Relaxed structures: amorphous Si81Al19 oxynitride with 48% N

A learned potential made each cell by melting and quenching, and DFT then relaxed it at 0 K.

A cell of the glass, with its volume free (Al7N29O31Si32), relaxed in r2SCAN+rVV10:
99
Lattice="10.5255 0 0 0 10.5255 0 0 0 10.5255" pbc="T T T"
N 9.869 2.616 0.025
N 4.921 5.709 0.105
O 1.815 1.521 0.16
O 0.363 6.115 0.196
Si 3.041 8.849 0.285
N 4.353 3.223 0.445
Si 8.858 4.062 0.431
Si 3.583 4.701 0.378
Si 5.633 10.148 0.401
Si 5.418 7.149 0.634
O 7.317 3.661 0.687
O 7.067 7.308 0.702
Si 0.385 1.764 1.06
O 4.621 0.473 1.253
Al 3.626 1.866 1.343
O 6.96 9.84 1.291
O 10.286 8.174 1.52
Si 10.314 6.495 1.643
O 0.241 0.237 1.716
O 2.838 5.224 1.727
N 9.23 5.146 1.763
Si 6.918 8.343 1.978
N 2.501 8.981 2.032
O 0.567 2.835 2.284
N 5.257 7.821 2.286
Si 0.671 9.282 2.33
O 8.457 2.812 2.848
N 2.841 1.867 3.014
O 0.532 6.475 3.088
Si 3.825 8.276 3.112
Si 8.696 4.425 3.237
Si 3.264 5.344 3.271
N 7.914 8.082 3.263
Si 1.575 2.939 3.558
O 4.711 4.708 3.568
O 3.202 6.901 3.739
N 7.359 5.206 3.916
O 6.265 1.806 3.976
Si 7.908 1.805 3.983
N 10.445 9.261 4.015
O 8.214 0.181 4.091
N 2.042 4.497 4.065
Si 8.72 9.181 4.203
Si 0.723 5.512 4.383
Si 2.733 1.161 4.548
N 9.899 4.512 4.526
O 4.397 9.087 4.47
Al 7.309 6.93 4.557
Si 5.894 4.846 4.663
N 1.296 2.058 5.025
N 2.226 10.134 5.161
N 8.492 2.439 5.402
O 5.783 6.403 5.395
Si 5.661 2.017 5.471
Si 0.609 9.762 5.496
N 4.007 1.62 5.554
O 0.977 6.403 5.676
O 8.06 8.235 5.702
N 5.782 3.674 5.874
Si 3.52 9.264 5.861
Si 9.298 3.791 5.981
N 10.177 0.424 6.5
O 6.542 0.993 6.536
Si 0.757 1.884 6.632
Al 8.384 1.221 6.704
O 8.369 4.897 6.703
N 3.161 7.82 6.666
Al 4.756 6.863 6.855
Si 1.533 7.305 6.884
N 0.533 8.698 6.864
O 4.106 10.26 7.139
Si 3.676 1.419 7.22
N 10.329 3.127 7.28
O 4.2 5.279 7.332
Si 7.508 8.191 7.427
Si 5.211 4.022 7.487
N 5.828 8.231 7.572
N 2.035 1.422 7.746
Si 10.123 9.76 7.817
N 4.778 2.403 8.031
O 8.52 9.403 7.966
Si 7.9 5.223 8.241
O 1.169 6.509 8.224
O 8.045 6.857 8.155
Al 6.404 1.537 8.373
N 8.189 1.831 8.395
N 6.429 4.442 8.586
Al 4.679 9.319 8.613
Si 9.41 2.912 8.848
O 0.257 10.443 9.142
Si 1.789 0.577 9.262
N 9.023 4.545 9.306
O 5.869 0.125 9.361
N 2.947 9.945 9.511
Si 1.602 6.209 9.726
O 2.423 4.828 9.766
O 2.492 7.427 10.291
Al 5.902 4.137 10.388
N 4.796 8.635 10.452

A cell of the glass, with its volume free (Al8N30O33Si33), relaxed in r2SCAN+rVV10:
104
Lattice="10.7851 0 0 0 10.7851 0 0 0 10.7851" pbc="T T T"
N 2.286 6.537 0.011
O 8.205 8.599 0.137
O 10.562 2.408 0.169
Si 0.875 10.569 0.311
O 4.658 0.972 0.512
Si 1.315 2.769 0.484
O 7.052 0.441 0.587
N 1.846 1.157 0.642
Al 5.07 2.816 0.985
Si 9.316 9.507 1.048
N 8.37 5.784 1.116
O 3.797 7.971 1.165
Si 8.087 4.03 1.279
Si 2.736 6.618 1.638
Al 3.33 0.924 1.733
O 0.296 9.925 1.723
N 6.665 3.32 1.841
O 1.431 3.696 1.819
O 9.715 8.054 1.988
Si 6.927 10.633 2.123
N 3.837 2.604 2.284
O 9.294 3.554 2.271
O 8.522 10.279 2.278
O 3.371 5.341 2.367
Si 8.922 6.649 2.451
O 1.713 7.415 2.532
N 6.054 9.209 2.463
Si 4.395 8.872 2.58
Si 2.811 3.82 2.713
Al 0.492 8.57 2.802
N 3.232 10.11 2.756
O 6.188 0.984 3.053
O 10.352 5.986 3.097
Si 6.594 2.55 3.406
Si 9.507 3.066 3.785
N 7.863 6.792 3.769
N 4.531 7.74 3.909
Al 6.455 8.09 3.924
O 0.128 2.336 3.993
N 8.152 2.144 4.18
Si 2.299 10.218 4.198
O 2.322 3.71 4.289
O 2.204 1.01 4.402
N 0.825 9.357 4.421
N 5.91 3.521 4.68
Si 10.142 5.734 4.661
Si 1.501 2.404 4.839
N 9.364 4.325 4.977
Si 3.485 7.705 5.221
O 1.925 7.185 5.278
Si 8.217 7.135 5.49
O 3.305 9.493 5.466
Al 7.507 4.289 5.619
N 10.047 7.143 5.575
N 7.351 8.538 5.552
Si 0.673 8.211 5.71
Si 8.165 1.614 5.804
O 7.49 0.21 6.031
N 4.543 1.261 5.959
Si 5.502 2.62 6.085
O 9.688 1.655 6.317
N 1.492 2.413 6.544
N 7.553 5.905 6.477
O 3.978 6.929 6.564
Si 4.192 10.548 6.642
N 7.17 2.7 6.716
Si 7.162 9.636 6.812
Al 3.169 1.91 7.168
O 0.931 8.801 7.18
N 5.446 9.548 7.166
Si 0.086 1.974 7.363
O 4.459 3.242 7.452
N 3.006 0.188 7.77
Si 3.242 6.588 7.994
O 0.122 0.444 8.204
Si 7.198 5.984 8.154
O 1.729 6.003 8.285
N 8.199 9.624 8.302
Al 1.608 9.967 8.309
O 10.514 3.17 8.426
Al 7.207 2.629 8.596
N 6.571 4.457 8.61
Si 5.156 8.616 8.586
O 4.121 5.486 8.697
N 6.46 7.471 8.714
Si 4.96 4.159 8.857
N 3.575 8.039 8.855
Si 9.321 0.023 8.975
O 8.61 6.241 8.99
O 5.967 1.492 9.113
N 8.638 1.546 9.064
Si 7.335 8.729 9.575
Si 9.598 2.731 9.74
Si 1.43 5.417 9.823
N 5.787 9.55 9.874
O 1.825 3.841 10.077
N 1.797 9.461 10.163
Si 5.823 0.408 10.291
O 4.628 3.552 10.286
Si 9.078 5.517 10.338
O 10.683 5.611 10.285
N 8.532 3.874 10.379
Si 2.801 8.143 10.382
N 10.02 10.356 10.473

A cell of the glass, with its volume free (Al7N29O31Si32), relaxed in r2SCAN+rVV10:
99
Lattice="10.4888 0 0 0 10.4888 0 0 0 10.4888" pbc="T T T"
N 7.116 7.165 0.091
N 4.964 0.356 0.2
O 8.182 2.787 0.222
Si 2.011 2.703 0.329
Si 3.298 10.336 0.332
Al 0.21 1.021 0.443
N 0.335 2.857 0.514
Si 6.681 3.298 0.454
Si 5.377 7.33 0.633
N 2.119 1.047 0.77
Si 3.265 5.213 0.884
Si 8.089 5.87 0.941
O 6.9 4.782 1.046
O 3.111 3.592 1.191
O 4.608 6.071 1.305
O 5.782 2.634 1.613
Si 7.509 8.263 1.706
N 3.011 9.422 1.747
N 7.868 9.897 1.739
Al 6.043 10.449 1.714
O 2.042 5.789 1.782
N 5.721 8.439 1.949
N 0.079 0.035 1.992
Si 1.781 0.068 2.241
N 8.392 6.908 2.284
O 8.624 1.874 2.515
Si 9.038 0.279 2.68
O 9.219 4.506 2.96
Al 4.053 8.627 3.005
N 5.895 0.848 3.348
Si 5.696 2.562 3.27
Si 1.976 6.243 3.376
N 2.565 0.858 3.469
Si 8.547 3.12 3.537
O 3.124 7.337 3.523
Si 9.224 6.05 3.595
O 0.323 6.503 3.637
O 4.208 3.1 3.874
N 6.925 3.555 3.953
O 8.897 0.059 4.266
Si 2.802 2.284 4.255
O 1.342 2.968 4.323
O 4.333 9.675 4.629
N 2.434 5.259 4.706
Si 5.744 0.152 4.874
O 9.3 2.625 4.872
N 1.564 9.316 4.889
Si 2.734 10.424 4.92
N 8.219 6.016 5.004
Si 6.962 4.809 5.211
O 5.488 5.493 5.306
Si 0.254 2.939 5.528
N 3.063 1.464 5.776
Al 3.931 4.926 5.752
N 6.849 9.727 5.793
Si 8.573 10.051 5.768
O 5.634 1.439 5.895
N 9.417 8.617 5.943
Si 1.336 5.515 5.971
Si 0.629 8.605 6.043
N 0.072 4.468 6.199
O 0.889 7.006 6.332
Al 8.422 7.221 6.472
O 0.545 1.828 6.686
Si 4.345 1.926 6.732
N 7.396 4.057 6.728
O 8.875 0.601 7.022
O 2.602 5.143 7.096
N 4.605 3.613 7.166
Al 9.12 4.428 7.348
Si 6.281 9.332 7.401
O 1 9.41 7.414
O 4.641 9.184 7.498
N 7.018 7.86 7.635
Si 9.953 1.501 7.87
Si 6.204 3.972 7.88
N 8.855 6.193 8.107
O 2.862 7.371 8.087
O 4.297 1.236 8.198
O 6.6 0.069 8.508
N 9.504 3.027 8.525
Si 2.443 5.9 8.556
Si 3.695 8.59 8.679
O 6.255 5.389 8.751
Si 7.274 6.696 8.78
O 0.903 5.656 8.906
Al 3.9 3.552 8.968
Si 0.861 9.321 9
O 0.031 0.464 9.198
Si 5.525 1.051 9.247
O 2.456 2.709 9.272
Si 10.095 6.538 9.349
N 5.853 2.892 9.402
N 2.576 9.606 9.442
N 3.435 5.203 9.679
N 10.45 8.116 9.686
O 4.695 7.978 9.831
Si 9.555 3.566 10.163
N 9.366 5.317 10.48

A cell of the glass, with its volume free (Al7N29O31Si32), relaxed in r2SCAN+rVV10:
99
Lattice="10.5136 0 0 0 10.5136 0 0 0 10.5136" pbc="T T T"
N 6.761 3.65 0.207
Si 9.612 5.992 0.693
O 8.075 6.524 0.723
N 9.471 4.289 0.836
N 1.46 5.054 0.752
O 1.754 9.535 0.789
Al 4.241 1.167 0.927
Si 0.561 3.525 0.89
Si 6.242 8.99 0.943
N 4.35 5.066 0.972
O 2.401 2.904 1.084
Si 4.019 6.734 1.065
Si 8.02 3.635 1.323
Si 5.521 3.973 1.381
N 5.602 7.391 1.351
N 5.166 10.173 1.507
Si 6.947 6.463 1.895
O 7.578 9.11 1.905
N 5.021 2.512 2.009
N 10.381 6.622 2.098
O 2.731 0.879 2.215
Si 1.459 6.006 2.195
O 6.823 4.776 2.266
N 2.813 7.083 2.277
Si 2.157 9.833 2.352
O 8.374 2.519 2.466
N 0.516 2.769 2.546
Si 2.206 2.402 2.661
O 0.721 9.865 3.016
Si 4.899 9.983 3.213
O 3.393 9.323 3.303
N 7.531 6.906 3.466
Si 7.526 8.701 3.483
Si 9.646 2.477 3.589
O 2.105 5.241 3.619
Al 9.487 7.131 3.648
Si 4.832 2.372 3.7
Si 3.247 6.514 3.822
O 4.751 5.95 3.862
N 3.176 2.825 3.987
O 6.021 9.069 3.977
O 4.974 0.814 4.09
N 9.024 8.886 4.167
O 6.045 3.184 4.428
Si 10.334 9.93 4.38
N 9.895 1.078 4.577
Al 6.28 6.094 4.746
O 0.154 6.682 4.798
N 9.089 3.577 4.854
Al 2.574 4.096 5.135
N 2.754 7.255 5.254
Si 7.386 3.382 5.391
O 0.907 9.237 5.43
Si 1.054 7.613 5.749
O 1.056 4.166 5.836
N 7.098 4.939 5.991
N 7.587 1.792 6.135
Si 9.268 1.274 6.215
N 5.698 7.05 6.206
Si 10.095 3.915 6.304
Si 4.118 7.624 6.26
O 3.694 4.521 6.404
O 4.206 9.253 6.37
O 9.576 10.351 6.836
N 10.126 2.417 7.224
Si 6.623 6.017 7.245
N 0.325 7.562 7.326
Si 6.629 1.236 7.446
O 9.622 5.082 7.351
N 4.872 1.075 7.538
Si 5.096 9.889 7.574
N 3.496 6.935 7.691
N 6.824 9.991 7.659
Si 3.892 5.265 7.815
O 2.276 2.161 7.915
Al 0.018 9.361 7.925
Si 9.576 6.597 7.956
N 7.883 7.066 7.987
N 5.584 5.081 8.356
Si 0.73 2.053 8.467
O 6.919 2.468 8.478
Si 3.718 1.746 8.629
Si 7.7 8.768 8.619
O 1.989 9.062 8.72
O 2.654 4.855 8.921
Si 3.34 8.052 8.911
O 4.579 9.076 8.894
O 0.631 0.439 9.019
O 9.235 9.006 9.038
Si 5.984 3.589 9.199
N 4.428 2.973 9.571
O 10.272 6.366 9.635
Al 1.612 6.105 9.743
N 3.258 0.73 9.922
O 0.546 2.86 9.873
Si 1.938 10.265 9.871
O 6.841 8.881 9.99
N 3.025 7.2 10.275
Al 3.179 4.069 10.503
